Relaxed crystal structures

CoMoN3 (R-3), relaxed in r2SCAN+rVV10:
{"group": "R-3", "cell": {"a": 4.967, "c": 13.527}, "sites": [["Co", "6c", 0, 0, 0.3393], ["Mo", "6c", 0, 0, 0.1387], ["N", "18f", 0.3255, -0.0004, 0.257]]}

MoS3 (Ama2), relaxed in r2SCAN+rVV10:
{"group": "Ama2", "cell": {"a": 7.13, "b": 10.367, "c": 6.028}, "sites": [["Mo", "4b", 0.25, 0.1048, 0.5], ["S", "4a", 0, 0, 0.3429], ["S", "4b", 0.25, 0.2939, 0.3692], ["S", "4b", 0.25, 0.1195, 0.8482]]}

MoFeSi (F-43m), relaxed in r2SCAN+rVV10:
{"group": "F-43m", "cell": {"a": 5.491}, "sites": [["Mo", "4a", 0, 0, 0], ["Si", "4b", 0.5, 0.5, 0.5], ["Fe", "4c", 0.25, 0.25, 0.25]]}

MoS4 (Cccm), relaxed in r2SCAN+rVV10:
{"group": "Cccm", "cell": {"a": 12.686, "b": 5.348, "c": 6.091}, "sites": [["Mo", "4a", 0, 0, 0.25], ["S", "8l", 0.0823, 0.3007, 0], ["S", "8l", 0.1538, -0.0534, 0]]}

NbS4 (Cccm), no spin, relaxed in r2SCAN+rVV10:
{"group": "Cccm", "cell": {"a": 13.207, "b": 5.439, "c": 6.219}, "sites": [["Nb", "4a", 0, 0, 0.25], ["S", "8l", 0.09, 0.2959, 0], ["S", "8l", 0.1495, -0.0533, 0]]}

MoS4 (P2/m), relaxed in r2SCAN+rVV10:
{"group": "P2/m", "cell": {"a": 5.431, "b": 6.099, "c": 7.196, "beta": 113.9}, "sites": [["Mo", "2i", 0, 0.2155, 0], ["S", "2m", 0.4209, 0, 0.121], ["S", "2m", 0.0715, 0, 0.2927], ["S", "2n", 0.8267, 0.5, 0.1782], ["S", "2n", 0.2307, 0.5, 0.2702]]}

NbS3Cl (P2/m), no spin, relaxed in r2SCAN+rVV10:
{"group": "P2/m", "cell": {"a": 5.514, "b": 6.131, "c": 7.369, "beta": 113.9}, "sites": [["Nb", "2i", 0, 0.2273, 0], ["S", "2m", 0.4274, 0, 0.1112], ["Cl", "2m", 0.0758, 0, 0.3037], ["S", "2n", 0.8309, 0.5, 0.1852], ["S", "2n", 0.2336, 0.5, 0.2761]]}
